Relaxed structures from a DFT study of the As vacancy at the Ga core of the 30° Shockley partial in GaAs (F-43m)

They can include metastable forms and reference structures, such as a clean host or a free molecule. Learned potentials proposed many of the starting structures, and made any amorphous part.

The defect in the perfect supercell (As287Ga288, charge -2, net moment 1 μB), relaxed in r2SCAN:
575
Lattice="20.8284 -19.6372 0 20.8284 19.6372 0 0 0 16.0337" pbc="T T T"
As 20.831 -17.189 -0.001
As 23.142 -13.914 -0.001
Ga 18.508 -13.105 -0.002
As 18.508 -10.647 -0.001
As 25.453 -10.641 0
Ga 13.885 -9.826 -0.002
Ga 20.823 -9.826 0
As 13.885 -7.369 -0.001
As 20.82 -7.37 0.001
As 27.762 -7.371 0.003
Ga 23.138 -6.554 0.001
Ga 9.26 -6.547 -0.002
Ga 16.198 -6.547 -0.001
As 9.263 -4.09 -0.002
As 16.198 -4.09 -0.001
As 23.134 -4.098 0.001
As 30.015 -4.138 0.028
As 37.095 -4.122 0.016
Ga 4.636 -3.273 -0.001
Ga 11.574 -3.266 -0.002
Ga 18.512 -3.27 -0.001
Ga 25.453 -3.287 -0.001
As 4.637 -0.816 -0.001
As 11.575 -0.81 -0.002
As 18.513 -0.815 -0.001
As 25.456 -0.829 0.001
Ga 6.949 0.01 -0.001
Ga 13.887 0.016 -0.002
Ga 20.83 0 -0.001
As 27.773 2.441 -0.001
As 6.952 2.465 -0.001
As 20.829 2.455 -0.001
Ga 23.145 3.27 -0.001
As 23.145 5.724 -0.002
Ga 25.459 6.54 -0.001
Ga 20.823 9.82 -0.001
Ga 16.127 13.055 0.014
As 23.156 15.544 -0.001
Ga 18.544 16.348 0.013
Ga 33.612 -6.585 1.928
Ga 19.668 -16.375 2.002
As 19.669 -13.918 2.003
As 26.619 -13.905 2.002
Ga 15.041 -13.106 2.001
Ga 21.983 -13.097 2.003
As 15.04 -10.648 2.003
As 21.981 -10.642 2.005
As 28.937 -10.625 1.998
Ga 17.353 -9.825 2.003
Ga 24.298 -9.823 2.003
Ga 31.258 -9.788 1.985
As 10.417 -7.369 2.002
As 17.352 -7.368 2.004
As 24.291 -7.37 2.007
As 31.253 -7.344 1.975
Ga 26.612 -6.559 2.001
Ga 12.729 -6.546 2.002
Ga 19.667 -6.549 2.005
As 5.795 -4.092 2.003
As 12.73 -4.09 2.002
As 19.665 -4.092 2.005
As 26.586 -4.102 2.016
As 33.555 -4.123 2.013
Ga 8.106 -3.269 2.003
Ga 15.042 -3.266 2.002
Ga 21.982 -3.277 2.005
Ga 28.901 -3.292 2.015
Ga 35.87 -3.301 1.974
As 1.165 -0.822 2.003
As 8.107 -0.813 2.003
As 15.043 -0.811 2.002
As 21.984 -0.822 2.004
As 28.927 -0.834 2.005
As 35.873 -0.841 1.997
Ga 3.475 0 2.003
Ga 10.419 0.014 2.002
Ga 17.357 0.011 2.002
Ga 24.302 -0.008 2.004
Ga 31.254 -0.043 1.985
Ga 38.183 -0.02 1.998
As 24.302 2.448 2.003
As 31.247 2.423 1.998
As 38.185 2.439 2.001
As 3.476 2.455 2.003
As 10.419 2.469 2.002
As 17.356 2.466 2
Ga 33.561 3.243 1.994
Ga 5.79 3.28 2.003
Ga 12.731 3.302 1.999
Ga 19.672 3.278 2.002
Ga 26.618 3.263 2.002
As 19.672 5.731 2.001
As 26.617 5.719 2.003
As 33.558 5.705 2
As 12.729 5.755 1.994
Ga 21.986 6.545 2.002
Ga 28.933 6.533 2.001
Ga 8.107 6.564 2
Ga 15.037 6.595 1.989
As 15.027 9.049 1.967
As 21.989 8.999 2.001
As 28.932 8.99 2.002
Ga 17.351 9.825 2.005
Ga 24.302 9.815 2.002
Ga 31.245 9.811 2.002
As 17.365 12.27 1.998
As 24.307 12.27 2.001
Ga 19.672 13.083 2.003
Ga 26.618 13.088 2.003
As 19.702 15.538 2.015
Ga 22.004 16.358 2.01
As 20.83 -17.19 4.007
Ga 23.143 -16.367 4.007
As 16.199 -13.921 4.007
As 23.144 -13.912 4.007
Ga 18.512 -13.1 4.007
Ga 25.46 -13.089 4.006
As 11.573 -10.649 4.006
As 18.51 -10.643 4.008
As 25.46 -10.636 4.008
Ga 13.885 -9.826 4.007
Ga 20.825 -9.823 4.008
Ga 27.78 -9.817 4.003
As 13.884 -7.368 4.007
As 20.821 -7.368 4.01
As 27.777 -7.364 4.007
Ga 23.138 -6.553 4.011
Ga 30.107 -6.56 3.986
Ga 9.262 -6.548 4.007
Ga 16.196 -6.546 4.007
As 9.265 -4.092 4.006
As 16.195 -4.089 4.007
As 23.129 -4.096 4.014
As 30.084 -4.102 4.008
As 37.029 -4.103 3.997
Ga 4.641 -3.274 4.01
Ga 11.576 -3.267 4.006
Ga 18.509 -3.269 4.008
Ga 25.445 -3.282 4.016
Ga 32.406 -3.294 4.006
As 4.636 -0.819 4.007
As 11.575 -0.811 4.007
As 18.511 -0.813 4.008
As 25.456 -0.825 4.01
As 32.402 -0.836 4.007
As 39.345 -0.83 4.005
Ga 6.948 0.006 4.008
Ga 13.887 0.015 4.006
Ga 20.829 0 4.008
Ga 27.776 -0.012 4.008
Ga 34.719 -0.024 4.001
As 27.773 2.445 4.008
As 34.715 2.437 4.006
As 6.948 2.459 4.007
As 13.886 2.469 4.005
As 20.829 2.454 4.007
Ga 9.262 3.287 4.007
Ga 16.199 3.294 4.003
Ga 23.145 3.269 4.007
Ga 30.093 3.251 4.003
Ga 37.028 3.258 4.005
As 9.262 5.738 4.006
As 16.195 5.748 3.996
As 23.146 5.723 4.006
As 30.089 5.711 4.005
Ga 18.515 6.55 4.007
Ga 25.46 6.539 4.007
Ga 32.403 6.53 4.004
Ga 11.578 6.568 4.005
As 11.575 9.015 4.001
As 18.518 8.999 4.005
As 25.462 8.994 4.006
Ga 13.897 9.829 3.999
Ga 20.83 9.815 4.007
Ga 27.776 9.81 4.007
As 13.885 12.276 3.998
As 20.839 12.268 4.007
As 27.779 12.267 4.006
Ga 16.202 13.076 4
Ga 23.149 13.085 4.008
As 23.161 15.541 4.012
Ga 18.514 16.349 4.003
Ga 20.828 19.628 4.006
Ga 19.67 -16.373 6.011
As 19.671 -13.916 6.012
As 26.618 -13.906 6.012
Ga 15.042 -13.102 6.011
Ga 21.985 -13.095 6.012
As 15.04 -10.645 6.012
As 21.985 -10.64 6.012
As 28.934 -10.63 6.013
Ga 17.353 -9.824 6.012
Ga 24.303 -9.821 6.013
As 10.417 -7.37 6.011
As 17.351 -7.367 6.012
As 24.301 -7.366 6.013
As 31.245 -7.36 6.013
Ga 26.624 -6.554 6.014
Ga 33.568 -6.559 6.012
Ga 12.729 -6.546 6.012
Ga 19.665 -6.548 6.013
As 5.802 -4.095 6.011
As 12.729 -4.09 6.012
As 19.66 -4.091 6.013
As 26.612 -4.097 6.014
As 33.562 -4.104 6.014
Ga 8.111 -3.27 6.011
Ga 15.042 -3.266 6.012
Ga 21.974 -3.276 6.014
Ga 28.936 -3.289 6.015
Ga 35.88 -3.295 6.01
As 1.162 -0.824 6.011
As 8.107 -0.816 6.012
As 15.041 -0.81 6.012
As 21.984 -0.82 6.013
As 28.931 -0.83 6.014
As 35.874 -0.835 6.011
Ga 3.474 -0.002 6.011
Ga 10.419 0.011 6.012
Ga 17.355 0.013 6.012
Ga 24.302 -0.005 6.013
Ga 31.249 -0.018 6.013
Ga 38.186 -0.016 6.011
As 31.246 2.44 6.013
As 38.186 2.443 6.011
As 3.475 2.453 6.012
As 10.418 2.464 6.012
As 17.353 2.469 6.011
As 24.301 2.45 6.013
Ga 5.789 3.278 6.012
Ga 12.732 3.29 6.012
Ga 19.672 3.275 6.012
Ga 26.618 3.265 6.013
Ga 33.562 3.255 6.011
As 12.731 5.741 6.012
As 19.673 5.726 6.011
As 26.618 5.72 6.012
As 33.558 5.714 6.011
Ga 21.988 6.542 6.011
Ga 28.934 6.531 6.012
Ga 8.107 6.556 6.012
Ga 15.047 6.559 6.011
As 15.045 9.006 6.01
As 21.992 8.995 6.011
As 28.933 8.989 6.012
Ga 10.428 9.826 6.013
Ga 17.36 9.818 6.01
Ga 24.304 9.812 6.011
Ga 31.246 9.809 6.011
As 17.363 12.271 6.009
As 24.311 12.267 6.01
Ga 19.675 13.083 6.01
Ga 26.622 13.086 6.011
As 19.677 15.539 6.009
Ga 21.989 16.357 6.01
As 20.83 -17.189 8.016
Ga 23.144 -16.367 8.016
As 16.199 -13.921 8.016
As 23.144 -13.912 8.016
Ga 18.512 -13.099 8.016
Ga 25.46 -13.089 8.018
As 11.573 -10.649 8.017
As 18.511 -10.643 8.016
As 25.46 -10.636 8.017
Ga 13.885 -9.826 8.017
Ga 20.826 -9.823 8.016
Ga 27.781 -9.816 8.023
As 13.883 -7.368 8.017
As 20.822 -7.367 8.015
As 27.778 -7.363 8.02
Ga 23.14 -6.552 8.016
Ga 30.108 -6.561 8.042
Ga 9.261 -6.548 8.016
Ga 16.196 -6.546 8.017
As 9.264 -4.092 8.017
As 16.195 -4.089 8.017
As 23.131 -4.096 8.014
As 30.087 -4.102 8.022
As 37.031 -4.103 8.02
Ga 4.642 -3.274 8.011
Ga 11.575 -3.267 8.017
Ga 18.508 -3.268 8.018
Ga 25.449 -3.282 8.013
Ga 32.408 -3.294 8.022
As 4.636 -0.819 8.015
As 11.575 -0.811 8.017
As 18.511 -0.812 8.017
As 25.457 -0.825 8.017
As 32.404 -0.836 8.02
As 39.346 -0.83 8.016
Ga 6.948 0.006 8.016
Ga 13.887 0.015 8.018
Ga 20.829 0.001 8.017
Ga 27.777 -0.012 8.019
Ga 34.721 -0.023 8.021
As 27.773 2.445 8.018
As 34.716 2.437 8.017
As 6.948 2.46 8.016
As 13.886 2.469 8.02
As 20.829 2.455 8.017
Ga 9.262 3.287 8.017
Ga 16.199 3.294 8.02
Ga 23.145 3.27 8.017
Ga 30.093 3.251 8.022
Ga 37.029 3.258 8.017
As 9.262 5.739 8.018
As 16.196 5.747 8.026
As 23.145 5.724 8.017
As 30.09 5.711 8.019
Ga 18.515 6.549 8.015
Ga 25.46 6.54 8.017
Ga 32.403 6.53 8.018
Ga 11.578 6.568 8.02
As 11.576 9.015 8.024
As 18.519 8.998 8.015
As 25.462 8.995 8.016
Ga 13.898 9.829 8.023
Ga 20.831 9.815 8.014
Ga 27.776 9.81 8.016
As 13.887 12.275 8.025
As 20.84 12.268 8.013
As 27.778 12.267 8.016
Ga 16.203 13.075 8.02
Ga 23.15 13.085 8.012
As 23.163 15.541 8.007
Ga 18.516 16.349 8.016
Ga 20.829 19.628 8.016
Ga 19.669 -16.374 10.021
As 19.67 -13.918 10.02
As 26.62 -13.904 10.022
Ga 15.041 -13.106 10.022
Ga 21.984 -13.096 10.021
As 15.04 -10.648 10.021
As 21.982 -10.641 10.02
As 28.938 -10.624 10.027
Ga 17.353 -9.825 10.02
Ga 24.299 -9.823 10.022
Ga 31.26 -9.789 10.041
As 10.417 -7.369 10.021
As 17.352 -7.368 10.02
As 24.293 -7.369 10.019
Ga 26.615 -6.559 10.026
Ga 12.729 -6.546 10.021
Ga 19.667 -6.548 10.02
As 5.795 -4.092 10.019
As 12.73 -4.09 10.021
As 19.665 -4.092 10.02
As 26.593 -4.102 10.015
As 33.565 -4.127 10.013
Ga 8.106 -3.269 10.02
Ga 15.042 -3.266 10.022
Ga 21.982 -3.277 10.021
Ga 28.91 -3.291 10.018
Ga 35.878 -3.3 10.043
As 1.166 -0.822 10.019
As 8.107 -0.813 10.021
As 15.043 -0.811 10.022
As 21.984 -0.821 10.021
As 28.928 -0.834 10.023
As 35.875 -0.84 10.024
Ga 3.476 0 10.019
Ga 10.418 0.014 10.021
Ga 17.357 0.011 10.022
Ga 24.302 -0.008 10.022
Ga 31.255 -0.042 10.039
Ga 38.185 -0.019 10.024
As 24.302 2.448 10.021
As 31.248 2.424 10.028
As 38.186 2.44 10.021
As 3.477 2.455 10.02
As 10.419 2.469 10.023
As 17.356 2.466 10.024
Ga 33.562 3.244 10.028
Ga 5.79 3.281 10.021
Ga 12.731 3.302 10.025
Ga 19.672 3.279 10.022
Ga 26.618 3.263 10.023
As 19.672 5.731 10.022
As 26.617 5.719 10.021
As 33.558 5.706 10.023
As 12.729 5.755 10.03
Ga 21.986 6.546 10.02
Ga 28.933 6.533 10.023
Ga 8.107 6.564 10.025
Ga 15.038 6.594 10.032
As 21.989 8.999 10.021
As 28.932 8.99 10.021
Ga 17.353 9.823 10.015
Ga 24.302 9.815 10.02
Ga 31.245 9.811 10.021
As 17.368 12.268 10.02
As 24.307 12.27 10.02
Ga 19.674 13.082 10.016
Ga 26.618 13.089 10.02
As 19.708 15.537 10.003
Ga 22.007 16.358 10.009
As 31.257 -7.344 10.052
Ga 33.62 -6.592 10.1
As 15.029 9.046 10.053
As 20.832 -17.188 12.024
Ga 23.144 -16.366 12.025
As 16.196 -13.93 12.025
As 23.143 -13.913 12.025
Ga 18.509 -13.104 12.025
Ga 25.458 -13.09 12.027
As 11.572 -10.649 12.025
As 18.509 -10.647 12.024
As 25.454 -10.64 12.025
Ga 13.885 -9.826 12.025
Ga 20.823 -9.825 12.024
Ga 27.771 -9.815 12.035
As 13.885 -7.369 12.025
As 20.82 -7.369 12.024
As 27.766 -7.369 12.025
Ga 23.138 -6.554 12.025
Ga 9.26 -6.547 12.024
Ga 16.198 -6.547 12.025
As 9.262 -4.09 12.024
As 16.197 -4.09 12.025
As 23.134 -4.098 12.025
As 30.029 -4.138 12.012
As 37.108 -4.127 11.993
Ga 32.351 -3.392 12.023
Ga 4.636 -3.273 12.023
Ga 11.574 -3.266 12.025
Ga 18.512 -3.27 12.025
Ga 25.453 -3.287 12.028
As 32.407 -0.902 12.041
As 4.637 -0.816 12.024
As 11.575 -0.81 12.025
As 18.513 -0.815 12.025
As 25.456 -0.829 12.025
As 39.353 -0.831 12.024
Ga 34.718 -0.059 12.047
Ga 6.949 0.01 12.024
Ga 13.887 0.016 12.026
Ga 20.83 0 12.025
Ga 27.776 -0.017 12.03
As 27.773 2.442 12.026
As 34.713 2.411 12.031
As 6.952 2.465 12.025
As 13.887 2.471 12.027
As 20.829 2.455 12.025
Ga 30.092 3.249 12.029
Ga 37.023 3.247 12.028
Ga 9.265 3.3 12.026
Ga 16.199 3.299 12.027
Ga 23.145 3.27 12.025
As 23.145 5.725 12.025
As 30.089 5.709 12.026
As 9.27 5.753 12.028
As 16.196 5.752 12.031
Ga 25.459 6.54 12.025
Ga 32.402 6.53 12.026
Ga 11.58 6.614 12.033
Ga 18.512 6.562 12.025
As 18.511 9.01 12.027
As 25.46 8.996 12.025
Ga 20.823 9.82 12.023
Ga 27.774 9.812 12.025
Ga 13.881 10 12.046
As 20.832 12.273 12.026
As 27.776 12.269 12.024
Ga 16.126 13.048 12
Ga 23.142 13.088 12.023
As 23.156 15.544 12.022
Ga 18.552 16.348 12.003
Ga 20.829 19.631 12.024
Ga 30.11 -6.607 12.125
As 11.586 9.062 12.051
As 13.787 12.441 12.234
Ga 19.665 -16.38 14.028
As 19.667 -13.922 14.028
As 26.626 -13.897 14.029
Ga 15.041 -13.107 14.028
Ga 21.981 -13.099 14.029
As 15.04 -10.648 14.028
As 21.979 -10.644 14.029
As 28.958 -10.6 14.03
Ga 17.353 -9.826 14.029
Ga 24.296 -9.825 14.029
Ga 31.252 -9.637 14.03
As 10.417 -7.369 14.028
As 17.352 -7.369 14.029
As 24.289 -7.37 14.03
As 31.479 -7.205 14.034
Ga 26.612 -6.565 14.03
Ga 12.729 -6.546 14.029
Ga 19.667 -6.55 14.029
As 5.795 -4.091 14.028
As 12.73 -4.09 14.029
As 19.665 -4.093 14.029
As 26.603 -4.105 14.03
Ga 33.61 -4.149 14.045
Ga 35.914 -3.44 14.01
Ga 8.105 -3.268 14.028
Ga 15.043 -3.266 14.029
Ga 21.982 -3.278 14.03
Ga 28.928 -3.298 14.034
As 35.877 -0.926 14.027
As 1.166 -0.822 14.028
As 8.107 -0.812 14.028
As 15.043 -0.811 14.029
As 21.985 -0.822 14.029
As 28.928 -0.837 14.031
Ga 3.476 0.002 14.028
Ga 10.418 0.016 14.029
Ga 17.357 0.011 14.029
Ga 24.303 -0.008 14.03
Ga 31.256 -0.046 14.034
Ga 38.166 -0.041 14.027
As 24.302 2.448 14.029
As 31.248 2.419 14.03
As 38.183 2.425 14.028
As 3.479 2.457 14.028
As 10.42 2.471 14.029
As 17.356 2.466 14.029
Ga 33.559 3.245 14.029
Ga 5.793 3.287 14.029
Ga 12.732 3.306 14.029
Ga 19.672 3.28 14.029
Ga 26.618 3.263 14.029
As 19.672 5.732 14.028
As 26.617 5.719 14.029
As 33.557 5.706 14.028
As 12.732 5.758 14.029
Ga 21.986 6.547 14.028
Ga 28.932 6.533 14.029
Ga 8.114 6.588 14.029
Ga 15.037 6.608 14.028
As 21.987 9.001 14.028
As 28.932 8.991 14.028
As 15.025 9.057 14.027
Ga 17.341 9.849 14.028
Ga 24.299 9.816 14.028
Ga 31.244 9.811 14.028
As 17.341 12.293 14.026
As 24.305 12.271 14.028
Ga 19.65 13.084 14.027
Ga 26.617 13.089 14.028
As 19.69 15.541 14.027
Ga 21.993 16.358 14.027
As 13.785 12.445 15.829
Ga 30.104 -6.607 15.937
Ga 23.143 -16.367 16.032
As 16.195 -13.931 16.032
Ga 25.457 -13.091 16.031
As 11.572 -10.649 16.032
Ga 27.769 -9.816 16.024
Ga 32.337 -3.409 16.023
As 32.403 -0.91 16.022
As 39.351 -0.832 16.031
Ga 34.713 -0.064 16.009
Ga 27.776 -0.017 16.032
As 34.712 2.407 16.026
As 13.887 2.471 16.031
Ga 30.092 3.249 16.03
Ga 37.021 3.245 16.028
Ga 9.265 3.3 16.031
Ga 16.199 3.299 16.031
As 30.089 5.709 16.031
As 9.27 5.753 16.03
As 16.196 5.752 16.026
Ga 32.402 6.53 16.031
Ga 11.58 6.613 16.025
Ga 18.512 6.561 16.031
As 18.511 9.01 16.028
As 25.46 8.996 16.032
As 11.584 9.061 16.008
Ga 27.774 9.812 16.032
Ga 13.876 9.999 16.005
As 20.832 12.273 16.028
As 27.776 12.269 16.032
Ga 23.142 13.088 16.032
Ga 20.828 19.63 16.031
